Relaxed structures from a DFT study of the reaction O-H* + SiMe3(NMe2) → O-SiMe3* + HNMe2 (first ligand exchange) on α-cristobalite SiO2(101) with 2.4 OSiMe3 and 2.4 OH per nm²

They can include metastable forms and reference structures, such as a clean host or a free molecule. Learned potentials proposed many of the starting structures, and made any amorphous part.

A slab (C15H56O64Si37), relaxed in r2SCAN+rVV10 with the first 40 atoms held:
172
Lattice="12.8567 0 0 -2.0524 12.6918 0 0 0 27.5" pbc="T T F"
H 7.08 2.814 6
H 3.353 5.987 6
H -0.375 9.16 6
H 8.755 12.333 6
H 1.73 0.184 6.474
H 10.859 3.357 6.474
H 7.132 6.53 6.474
H 3.405 9.703 6.474
O 5.86 1.102 7.332
O 2.133 4.275 7.332
O 11.262 7.448 7.332
O 7.535 10.621 7.332
Si 6.589 2.542 7.355
Si 2.862 5.715 7.355
Si -0.866 8.888 7.355
Si 8.264 12.061 7.355
Si 2.254 0.294 7.843
O 9.266 0.518 7.774
Si 11.383 3.467 7.843
O 5.539 3.691 7.774
Si 7.656 6.64 7.843
O 1.812 6.864 7.774
Si 3.929 9.813 7.843
O 10.942 10.037 7.774
O 0 2.816 7.898
O 9.129 5.989 7.898
O 5.402 9.162 7.898
O 1.675 12.335 7.898
Si 5.232 0.017 8.345
O 2.383 1.84 8.29
Si 1.505 3.19 8.345
O 11.512 5.013 8.29
Si 10.634 6.363 8.345
O 7.785 8.186 8.29
Si 6.907 9.536 8.345
O 4.058 11.358 8.29
O 7.806 2.577 8.414
O 4.078 5.75 8.414
O 0.351 8.923 8.414
O 9.48 12.096 8.414
Si 9.106 1.721 8.839
Si 5.377 4.894 8.84
Si 1.648 8.068 8.835
Si 10.776 11.234 8.845
O 10.41 2.674 8.865
O 6.682 5.846 8.864
O 2.955 9.018 8.864
O -0.776 12.19 8.867
O 5.249 0.644 9.844
O 10.681 6.984 9.837
O 6.952 10.161 9.842
O 1.513 3.777 9.865
O 8.921 1.107 10.313
O 5.186 4.294 10.322
O 1.441 7.466 10.312
O 10.566 10.603 10.315
O 6.008 8.146 11.2
O 2.161 11.371 11.197
Si 4.881 0.144 11.338
O 9.785 4.979 11.265
Si 10.355 6.49 11.339
Si 6.594 9.645 11.33
O 0.582 1.853 11.377
Si 1.201 3.344 11.399
O 7.462 3.807 11.601
O 3.715 6.94 11.554
O -0.065 10.021 11.64
O 11.16 0.566 11.656
Si 5.939 4.303 11.749
Si 2.214 7.499 11.724
Si 9.643 1.107 11.755
Si -1.57 10.597 11.759
O 9.216 7.44 11.983
O 5.463 10.583 12.007
O 3.805 1.113 12.06
O 0.134 4.339 12.095
Si 5.168 7.198 12.21
Si 1.407 10.365 12.219
O 6.204 0.137 12.258
Si 12.621 0.82 12.31
O 2.554 3.4 12.283
Si 8.928 4.022 12.256
O 11.676 6.589 12.253
O 2.268 9.003 12.328
O 7.884 9.685 12.292
O -1.484 12.101 12.348
O 9.657 2.592 12.391
O 5.937 5.792 12.392
O 8.803 0.113 12.7
O 5.153 3.29 12.719
O 1.423 6.549 12.741
O 10.444 9.66 12.765
Si 3.752 2.503 12.891
Si 0.034 5.738 12.901
Si 9.088 8.784 12.88
Si 5.381 11.965 12.851
O 5.059 7.859 13.688
H 4.747 8.768 13.746
O 1.346 10.99 13.714
O 12.512 1.385 13.808
O 8.856 4.639 13.753
H 0.878 11.823 13.829
H 8.499 5.526 13.857
H -0.092 8.65 14.216
H 6.416 1.979 14.39
O 8.82 8.357 14.396
O 5.167 11.629 14.408
O 3.54 2.207 14.464
O -0.183 5.571 14.487
H 9.387 11.209 14.475
H 7.983 12.271 14.636
H 4.113 5.313 14.677
H 8.109 1.758 14.815
H 11.184 8.303 14.907
H 2.396 7.349 15.131
C -0.607 8.332 15.125
C 8.933 11.989 15.089
C 7.086 1.658 15.19
H 5.554 4.415 15.155
Si 12.155 0.729 15.292
H 1.187 3.936 15.452
C 4.546 4.697 15.468
H -0.997 11.731 15.582
H 2.272 12.621 15.63
H 1.755 0.651 15.742
H 7.256 5.96 15.712
Si 0.074 6.702 15.695
H 6.635 10.007 15.716
Si 4.761 12.581 15.723
Si 3.539 3.174 15.83
H 5.864 8.42 15.802
H 10.351 2.28 15.85
H -0.433 9.107 15.876
C 0.888 0.038 15.997
H 6.987 2.365 16.015
C 1.882 7.01 16.032
Si 8.305 8.185 15.961
H 2.908 11.014 15.96
H 8.971 5.768 16.103
H 8.721 11.548 16.066
H 11.902 3.018 16.211
C 6.674 9.031 16.202
C 3.033 12.075 16.188
C 11.342 2.085 16.27
C 1.776 3.53 16.274
C 8.081 6.368 16.302
H 4.634 5.326 16.358
H 2.424 6.155 16.427
H 1.297 2.613 16.617
H 1.951 7.817 16.768
H 9.952 9.865 16.79
H 11.003 5.919 17.045
H 6.92 12.446 16.98
H 1.738 4.236 17.106
C 9.577 8.898 17.126
H -1.196 12.627 17.085
H 5.27 1.999 17.247
C -0.782 6.039 17.21
C 5.864 12.277 17.192
H 11.215 1.822 17.323
C 4.231 2.308 17.326
H 10.435 8.238 17.252
H 6.495 9.175 17.27
H 2.845 12.22 17.253
H 7.816 6.227 17.354
H -0.383 5.062 17.49
H 3.63 1.439 17.598
H 5.747 11.277 17.609
H 7.618 0.301 17.965
H -0.645 6.712 18.061
H 9.12 9.038 18.11
H 4.16 3.023 18.153
